Relaxed crystal structures

PdCrSe3 (P-31m), relaxed in r2SCAN+rVV10:
{"group": "P-31m", "cell": {"a": 6.377, "c": 5.657}, "sites": [["Pd", "2c", "1/3", "2/3", 0], ["Cr", "1a", 0, 0, 0], ["Cr", "1b", 0, 0, 0.5], ["Se", "6k", 0.3324, 0, 0.2479]]}

PdCrSe3 (P-31m), relaxed in r2SCAN+rVV10:
{"group": "P-31m", "cell": {"a": 6.289, "c": 5.736}, "sites": [["Pd", "1a", 0, 0, 0], ["Pd", "1b", 0, 0, 0.5], ["Cr", "2c", "1/3", "2/3", 0], ["Se", "6k", 0.3444, 0, 0.2469]]}

PdCrSe3 (R-3), relaxed in r2SCAN+rVV10:
{"group": "R-3", "cell": {"a": 6.333, "c": 17.528}, "sites": [["Pd", "3a", 0, 0, 0], ["Pd", "3b", 0, 0, 0.5], ["Cr", "6c", 0, 0, 0.3287], ["Se", "18f", 0.3308, 0.0049, 0.413]]}

PdCrSe3 (P21/c), relaxed in r2SCAN+rVV10:
{"group": "P2_1/n", "cell": {"a": 6.456, "b": 6.565, "c": 9.061, "beta": 89.88}, "sites": [["Cr", "4e", 0.2538, 0.0435, 0.1026], ["Pd", "4e", 0.2539, 0.4585, 0.8966], ["Se", "4e", 0.3896, 0.3954, 0.1585], ["Se", "4e", 0.3937, 0.0931, 0.8457], ["Se", "4e", 0.9471, 0.245, -0.0002]]}

PdCrSe3 (P2/m), relaxed in r2SCAN+rVV10:
{"group": "P2/m", "cell": {"a": 6.413, "b": 3.597, "c": 9.557, "beta": 111.38}, "sites": [["Cr", "1a", 0, 0, 0], ["Cr", "1e", 0.5, 0.5, 0], ["Se", "2m", 0.4109, 0, 0.1503], ["Se", "2n", 0.9107, 0.5, 0.165], ["Pd", "2m", 0.1344, 0, 0.3422], ["Se", "2n", 0.3215, 0.5, 0.5165]]}

PdCrSe3 (P-3), relaxed in r2SCAN+rVV10:
{"group": "P-3", "cell": {"a": 6.362, "c": 17.21}, "sites": [["Pd", "1a", 0, 0, 0], ["Pd", "2d", "1/3", "2/3", -0.0042], ["Pd", "2d", "1/3", "2/3", 0.1662], ["Pd", "1b", 0, 0, 0.5], ["Cr", "2c", 0, 0, 0.3277], ["Cr", "2d", "1/3", "2/3", 0.3379], ["Cr", "2d", "2/3", "1/3", 0.3337], ["Se", "6g", 0.3283, -0.0042, 0.0807], ["Se", "6g", 0.6633, 0.0031, 0.2533], ["Se", "6g", 0.3336, 0.0045, 0.4132]]}

Pd2Se3 (R-3), no spin, relaxed in r2SCAN+rVV10:
{"group": "R-3", "cell": {"a": 6.476, "c": 16.819}, "sites": [["Pd", "3a", 0, 0, 0], ["Pd", "3b", 0, 0, 0.5], ["Pd", "6c", 0, 0, 0.3285], ["Se", "18f", 0.3342, 0.0039, 0.4135]]}

Pd2Se3 (P63/mmc), no spin, relaxed in r2SCAN+rVV10:
{"group": "P6_3/mmc", "cell": {"a": 3.769, "c": 15.341}, "sites": [["Pd", "4e", 0, 0, 0.1532], ["Se", "2c", "1/3", "2/3", 0.25], ["Se", "4f", "2/3", "1/3", 0.0689]]}

PdCrSe3 (P3), relaxed in r2SCAN+rVV10:
{"group": "P3", "cell": {"a": 6.378, "c": 45.991}, "sites": [["Cr", "1a", 0, 0, -0.0061], ["Cr", "1b", "1/3", "2/3", -0.0006], ["Cr", "1c", "2/3", "1/3", -0.002], ["Cr", "1a", 0, 0, 0.0596], ["Cr", "1a", 0, 0, 0.1264], ["Cr", "1b", "1/3", "2/3", 0.1192], ["Cr", "1c", "2/3", "1/3", 0.1226], ["Cr", "1b", "1/3", "2/3", 0.1855], ["Cr", "1a", 0, 0, 0.2486], ["Cr", "1b", "1/3", "2/3", 0.2523], ["Cr", "1c", "2/3", "1/3", 0.2449], ["Cr", "1c", "2/3", "1/3", 0.3114], ["Cr", "1a", 0, 0, 0.371], ["Cr", "1b", "1/3", "2/3", 0.3744], ["Cr", "1c", "2/3", "1/3", 0.378], ["Cr", "1a", 0, 0, 0.4376], ["Pd", "1a", 0, 0, 0.501], ["Pd", "1b", "1/3", "2/3", 0.4975], ["Pd", "1c", "2/3", "1/3", 0.4989], ["Pd", "1b", "1/3", "2/3", 0.5616], ["Pd", "1a", 0, 0, 0.6237], ["Pd", "1b", "1/3", "2/3", 0.6246], ["Pd", "1c", "2/3", "1/3", 0.622], ["Pd", "1c", "2/3", "1/3", 0.6858], ["Pd", "1a", 0, 0, 0.7466], ["Pd", "1b", "1/3", "2/3", 0.748], ["Pd", "1c", "2/3", "1/3", 0.7494], ["Pd", "1a", 0, 0, 0.8103], ["Pd", "1a", 0, 0, 0.8739], ["Pd", "1b", "1/3", "2/3", 0.8706], ["Pd", "1c", "2/3", "1/3", 0.8726], ["Pd", "1b", "1/3", "2/3", 0.9346], ["Se", "3d", 0.3254, 0.0033, 0.0276], ["Se", "3d", 0.6824, 0.0075, 0.0927], ["Se", "3d", 0.3423, -0.0071, 0.153], ["Se", "3d", 0.6588, -0.0168, 0.2185], ["Se", "3d", 0.3411, 0.0166, 0.2788], ["Se", "3d", 0.6583, 0.0075, 0.3444], ["Se", "3d", 0.3181, -0.0081, 0.4047], ["Se", "3d", 0.6722, 0.0031, 0.4686], ["Se", "3d", 0.3397, 0.0008, 0.5292], ["Se", "3d", 0.6718, 0.0014, 0.5932], ["Se", "3d", 0.3324, 0.0012, 0.6535], ["Se", "3d", 0.6632, -0.0024, 0.7179], ["Se", "3d", 0.3319, -0.0029, 0.7781], ["Se", "3d", 0.6691, 0.0055, 0.8422], ["Se", "3d", 0.3362, -0.0025, 0.9023], ["Se", "3d", 0.6607, 0.003, 0.9675]]}

PdCrSe3 (Pm), relaxed in r2SCAN+rVV10:
{"group": "Pm", "cell": {"a": 6.353, "b": 3.692, "c": 16.857, "beta": 90.69}, "sites": [["Cr", "1a", 0, 0, -0.004], ["Cr", "1b", 0.4723, 0.5, 0.0049], ["Pd", "1a", -0.018, 0, 0.1731], ["Cr", "1a", -0.0479, 0, 0.3512], ["Cr", "1b", 0.4916, 0.5, 0.3392], ["Pd", "1b", 0.4697, 0.5, 0.5173], ["Pd", "1a", -0.0086, 0, 0.6891], ["Pd", "1b", 0.4774, 0.5, 0.6933], ["Se", "1a", 0.3203, 0, 0.0877], ["Se", "1b", 0.8237, 0.5, 0.082], ["Se", "1a", 0.6404, 0, 0.2579], ["Se", "1b", 0.1335, 0.5, 0.2683], ["Se", "1a", 0.3092, 0, 0.4211], ["Se", "1b", 0.8042, 0.5, 0.4327], ["Se", "1a", 0.644, 0, 0.6089], ["Se", "1b", 0.1461, 0.5, 0.6065], ["Se", "1a", 0.3223, 0, 0.7724], ["Se", "1b", 0.8213, 0.5, 0.7659], ["Se", "1a", 0.6466, 0, 0.9275], ["Se", "1b", 0.1544, 0.5, 0.9173]]}

PdCr2Se4 (C2/m), relaxed in r2SCAN+rVV10:
{"group": "I2/m", "cell": {"a": 6.317, "b": 3.672, "c": 11.656, "beta": 91.34}, "sites": [["Pd", "2a", 0, 0, 0], ["Cr", "4i", 0.9792, 0, 0.2594], ["Se", "4i", 0.3414, 0, 0.3599], ["Se", "4i", 0.334, 0, 0.8785]]}

PdCrSe3 (P21/m), relaxed in r2SCAN+rVV10:
{"group": "P2_1/m", "cell": {"a": 6.41, "b": 3.701, "c": 33.247, "beta": 90.48}, "sites": [["Cr", "2e", 0.2694, 0.25, -0.0045], ["Se", "2e", 0.5728, 0.25, 0.0448], ["Se", "2e", 0.0898, 0.75, 0.0409], ["Cr", "2e", 0.2389, 0.25, 0.0882], ["Se", "2e", 0.9101, 0.25, 0.1316], ["Se", "2e", 0.395, 0.75, 0.134], ["Cr", "2e", 0.2184, 0.25, 0.1801], ["Cr", "2e", 0.752, 0.75, 0.173], ["Se", "2e", 0.5727, 0.25, 0.2146], ["Se", "2e", 0.0655, 0.75, 0.2197], ["Pd", "2e", 0.7331, 0.75, 0.264], ["Se", "2e", 0.9021, 0.25, 0.3096], ["Se", "2e", 0.4084, 0.75, 0.3086], ["Pd", "2e", 0.251, 0.25, 0.3499], ["Pd", "2e", 0.7351, 0.75, 0.353], ["Se", "2e", 0.5784, 0.25, 0.3934], ["Se", "2e", 0.0798, 0.75, 0.3885], ["Se", "2e", 0.914, 0.25, 0.4601], ["Se", "2e", 0.4145, 0.75, 0.4601], ["Pd", "2e", 0.2497, 0.25, 0.4999]]}

PdCrSe3 (P21/m), relaxed in r2SCAN+rVV10:
{"group": "P2_1/m", "cell": {"a": 6.43, "b": 3.691, "c": 16.554, "beta": 90.66}, "sites": [["Cr", "2e", 0.2669, 0.25, -0.0082], ["Se", "2e", 0.575, 0.25, 0.0888], ["Se", "2e", 0.09, 0.75, 0.0827], ["Cr", "2e", 0.247, 0.25, 0.1783], ["Se", "2e", 0.9214, 0.25, 0.2652], ["Se", "2e", 0.4112, 0.75, 0.2638], ["Pd", "2e", 0.2449, 0.25, 0.3569], ["Pd", "2e", 0.7668, 0.75, 0.3486], ["Se", "2e", 0.5961, 0.25, 0.4285], ["Se", "2e", 0.0878, 0.75, 0.4392]]}

PdCrSe3 (P21/m), relaxed in r2SCAN+rVV10:
{"group": "P2_1/m", "cell": {"a": 6.396, "b": 3.701, "c": 66.289, "beta": 90.77}, "sites": [["Cr", "2e", 0.2724, 0.25, -0.0018], ["Se", "2e", 0.5797, 0.25, 0.0224], ["Se", "2e", 0.0893, 0.75, 0.0189], ["Pd", "2e", 0.2417, 0.25, 0.0432], ["Se", "2e", 0.9088, 0.25, 0.0652], ["Se", "2e", 0.3974, 0.75, 0.0681], ["Cr", "2e", 0.2201, 0.25, 0.089], ["Cr", "2e", 0.7565, 0.75, 0.0851], ["Se", "2e", 0.5797, 0.25, 0.1082], ["Se", "2e", 0.0635, 0.75, 0.1098], ["Cr", "2e", 0.7345, 0.75, 0.1313], ["Se", "2e", 0.889, 0.25, 0.1545], ["Se", "2e", 0.4059, 0.75, 0.1529], ["Cr", "2e", 0.7124, 0.75, 0.1776], ["Cr", "2e", 0.2487, 0.25, 0.1736], ["Se", "2e", 0.5599, 0.25, 0.1975], ["Se", "2e", 0.0706, 0.75, 0.1945], ["Pd", "2e", 0.2258, 0.25, 0.2195], ["Se", "2e", 0.892, 0.25, 0.2407], ["Se", "2e", 0.3843, 0.75, 0.2435], ["Cr", "2e", 0.2045, 0.25, 0.2645], ["Cr", "2e", 0.7437, 0.75, 0.2614], ["Se", "2e", 0.5611, 0.25, 0.2821], ["Se", "2e", 0.0571, 0.75, 0.2852], ["Pd", "2e", 0.7207, 0.75, 0.3063], ["Se", "2e", 0.8871, 0.25, 0.3294], ["Se", "2e", 0.3947, 0.75, 0.3287], ["Pd", "2e", 0.2374, 0.25, 0.3494], ["Pd", "2e", 0.7208, 0.75, 0.3511], ["Se", "2e", 0.5646, 0.25, 0.3714], ["Se", "2e", 0.0675, 0.75, 0.3689], ["Se", "2e", 0.9, 0.25, 0.4047], ["Se", "2e", 0.4019, 0.75, 0.4048], ["Pd", "2e", 0.2375, 0.25, 0.4248], ["Pd", "2e", 0.738, 0.75, 0.4249], ["Se", "2e", 0.5748, 0.25, 0.4449], ["Se", "2e", 0.0742, 0.75, 0.4448], ["Se", "2e", 0.9139, 0.25, 0.48], ["Se", "2e", 0.4131, 0.75, 0.48], ["Pd", "2e", 0.2502, 0.25, 0.5]]}

PdCrSe3 (P21/m), relaxed in r2SCAN+rVV10:
{"group": "P2_1/m", "cell": {"a": 6.127, "b": 3.633, "c": 9.052, "beta": 100.71}, "sites": [["Cr", "2e", 0.2832, 0.25, 0.011], ["Pd", "2e", 0.1371, 0.25, 0.6652], ["Se", "2e", 0.5354, 0.25, 0.8232], ["Se", "2e", 0.9555, 0.25, 0.1458], ["Se", "2e", 0.7591, 0.25, 0.5008]]}

PdCr2Se4 (P-1), relaxed in r2SCAN+rVV10:
{"group": "P-1", "cell": {"a": 6.12, "b": 3.722, "c": 6.822, "alpha": 99.04, "beta": 115.97, "gamma": 86.5}, "sites": [["Pd", "1a", 0, 0, 0], ["Cr", "2i", 0.7702, 0.7504, 0.4839], ["Se", "2i", 0.211, 0.8314, 0.7591], ["Se", "2i", 0.6923, 0.31, 0.7037]]}

PdCrSe3 (P3), relaxed in r2SCAN+rVV10:
{"group": "P3", "cell": {"a": 6.377, "c": 11.442}, "sites": [["Cr", "1a", 0, 0, -0.014], ["Cr", "1b", "1/3", "2/3", 0.0062], ["Cr", "1c", "2/3", "1/3", 0.0005], ["Cr", "1a", 0, 0, 0.2488], ["Pd", "1a", 0, 0, 0.5034], ["Pd", "1b", "1/3", "2/3", 0.4887], ["Pd", "1c", "2/3", "1/3", 0.4948], ["Pd", "1b", "1/3", "2/3", 0.7465], ["Se", "3d", 0.3271, 0.0037, 0.1214], ["Se", "3d", 0.6717, 0.0028, 0.3737], ["Se", "3d", 0.3392, -0.0014, 0.6167], ["Se", "3d", 0.6623, 0.0035, 0.8789]]}

PdCrSe3 (P-31m), relaxed in HSE06+D3:
{"group": "P-31m", "cell": {"a": 6.196, "c": 5.591}, "sites": [["Pd", "1a", 0, 0, 0], ["Pd", "1b", 0, 0, 0.5], ["Cr", "2c", "1/3", "2/3", 0], ["Se", "6k", 0.3468, 0, 0.2533]]}

PdCrSe3 (P2/m), relaxed in HSE06+D3:
{"group": "P2/m", "cell": {"a": 6.333, "b": 3.55, "c": 9.224, "beta": 111.01}, "sites": [["Cr", "1a", 0, 0, 0], ["Cr", "1e", 0.5, 0.5, 0], ["Se", "2m", 0.4094, 0, 0.154], ["Se", "2n", 0.9088, 0.5, 0.1702], ["Pd", "2m", 0.1307, 0, 0.3519], ["Se", "2n", 0.3298, 0.5, 0.527]]}

Pd2Se3 (P-31m), no spin, relaxed in r2SCAN+rVV10:
{"group": "P-31m", "cell": {"a": 6.439, "c": 5.687}, "sites": [["Pd", "1a", 0, 0, 0], ["Pd", "1b", 0, 0, 0.5], ["Pd", "2c", "1/3", "2/3", 0], ["Se", "6k", 0.3352, 0, 0.2395]]}

PdCrSe3 (P-1), relaxed in r2SCAN+rVV10:
{"group": "P-1", "cell": {"a": 8.577, "b": 8.613, "c": 12.284, "alpha": 105.36, "beta": 107.91, "gamma": 100.63}, "sites": [["Pd", "2i", 0.0477, 0.4133, 0.1355], ["Pd", "2i", 0.2405, 0.9924, 0.2515], ["Pd", "2i", 0.3969, 0.7526, 0.1298], ["Pd", "2i", 0.4152, 0.6587, 0.7516], ["Cr", "2i", 0.117, 0.2689, 0.3759], ["Cr", "2i", 0.2255, 0.0826, 0.6346], ["Cr", "2i", 0.2853, 0.9323, 0.8715], ["Cr", "2i", 0.44, 0.5952, 0.3738], ["Se", "2i", 0.0191, 0.122, 0.1479], ["Se", "2i", 0.0751, 0.6954, 0.1], ["Se", "2i", 0.0901, 0.9759, 0.4015], ["Se", "2i", 0.1417, 0.5516, 0.3611], ["Se", "2i", 0.1881, 0.79, 0.6426], ["Se", "2i", 0.2425, 0.3636, 0.6056], ["Se", "2i", 0.268, 0.6419, 0.8988], ["Se", "2i", 0.3004, 0.2108, 0.8536], ["Se", "2i", 0.3554, 0.4657, 0.148], ["Se", "2i", 0.4022, 0.0436, 0.1033], ["Se", "2i", 0.4296, 0.3041, 0.3969], ["Se", "2i", 0.4789, 0.8845, 0.3655]]}

Pd2Se3 (C2/c), no spin, relaxed in r2SCAN+rVV10:
{"group": "C2/c", "cell": {"a": 12.819, "b": 11.319, "c": 12.768, "beta": 119.69}, "sites": [["Pd", "4e", 0, 0.0861, 0.25], ["Pd", "4e", 0, 0.7434, 0.25], ["Pd", "8f", 0.1321, 0.4154, 0.1333], ["Pd", "8f", 0.136, 0.2468, 0.6228], ["Pd", "8f", 0.1368, 0.0809, 0.1259], ["Se", "8f", 0.0119, 0.4146, 0.9015], ["Se", "8f", 0.0128, 0.2482, 0.3957], ["Se", "8f", 0.0147, 0.0834, 0.8972], ["Se", "8f", 0.2259, 0.4176, 0.3588], ["Se", "8f", 0.2292, 0.2497, 0.8551], ["Se", "8f", 0.2303, 0.0814, 0.3595]]}

Cr2Se3 (C2/c), relaxed in r2SCAN+rVV10:
{"group": "C2/c", "cell": {"a": 13.304, "b": 10.866, "c": 12.612, "beta": 118.79}, "sites": [["Cr", "4e", 0, 0.0089, 0.25], ["Cr", "4e", 0, 0.6626, 0.25], ["Cr", "8f", 0.2349, 0.4943, 0.1223], ["Cr", "8f", 0.2356, 0.1707, 0.1249], ["Cr", "8f", 0.248, 0.3353, 0.3654], ["Se", "8f", 0.1181, 0.3328, 0.1453], ["Se", "8f", 0.1263, 0.0001, 0.6502], ["Se", "8f", 0.127, 0.1669, 0.8939], ["Se", "8f", 0.1274, 0.332, 0.6501], ["Se", "8f", 0.1327, 0.4951, 0.8947], ["Se", "8f", 0.1373, 0.1628, 0.3996]]}
